Relaxed crystal structures

CaNi2Al (P63/mmc), relaxed in r2SCAN+rVV10:
{"group": "P6_3/mmc", "cell": {"a": 4.092, "c": 9.782}, "sites": [["Ca", "2c", "1/3", "2/3", 0.25], ["Ni", "4f", "1/3", "2/3", 0.5365], ["Al", "2a", 0, 0, 0]]}

CaNi2Al (Pmma), relaxed in r2SCAN+rVV10:
{"group": "Pmma", "cell": {"a": 5.007, "b": 3.95, "c": 6.692}, "sites": [["Ca", "2f", 0.25, 0.5, 0.6977], ["Ni", "2a", 0, 0, 0], ["Ni", "2f", 0.25, 0.5, 0.1094], ["Al", "2e", 0.25, 0, 0.316]]}

Ca5Al9 (R-3m), relaxed in r2SCAN+rVV10:
{"group": "R-3m", "cell": {"a": 5.616, "c": 34.247}, "sites": [["Ca", "3a", 0, 0, 0], ["Ca", "6c", 0, 0, 0.1835], ["Ca", "6c", 0, 0, 0.2829], ["Al", "3b", 0, 0, 0.5], ["Al", "6c", 0, 0, 0.3722], ["Al", "18h", 0.163, 0.837, 0.1005]]}

CaNi3Al2 (P6/mmm), relaxed in r2SCAN+rVV10:
{"group": "P6/mmm", "cell": {"a": 5.22, "c": 3.742}, "sites": [["Ca", "1a", 0, 0, 0], ["Ni", "3g", 0.5, 0, 0.5], ["Al", "2c", "1/3", "2/3", 0]]}

CaNi3Al2 (P6/mmm), relaxed in r2SCAN+rVV10:
{"group": "P6/mmm", "cell": {"a": 8.959, "c": 3.815}, "sites": [["Ca", "1b", 0, 0, 0.5], ["Ca", "2c", "1/3", "2/3", 0], ["Ni", "6m", 0.1786, 0.3572, 0.5], ["Ni", "3g", 0.5, 0, 0.5], ["Al", "6j", 0.3207, 0, 0]]}

Ca13Al14 (C2/m), relaxed in r2SCAN+rVV10:
{"group": "C2/m", "cell": {"a": 15.404, "b": 9.772, "c": 9.652, "beta": 108.28}, "sites": [["Ca", "2a", 0, 0, 0], ["Ca", "4i", 0.1958, 0, 0.5842], ["Ca", "4i", 0.4963, 0, 0.2971], ["Ca", "8j", 0.138, 0.2183, 0.2736], ["Ca", "8j", 0.1465, 0.2026, 0.8666], ["Al", "4g", 0, 0.3544, 0], ["Al", "4h", 0, 0.2256, 0.5], ["Al", "4i", 0.002, 0, 0.6573], ["Al", "4i", 0.2596, 0, 0.157], ["Al", "4i", 0.3405, 0, 0.9327], ["Al", "8j", 0.1583, 0.3653, 0.583]]}
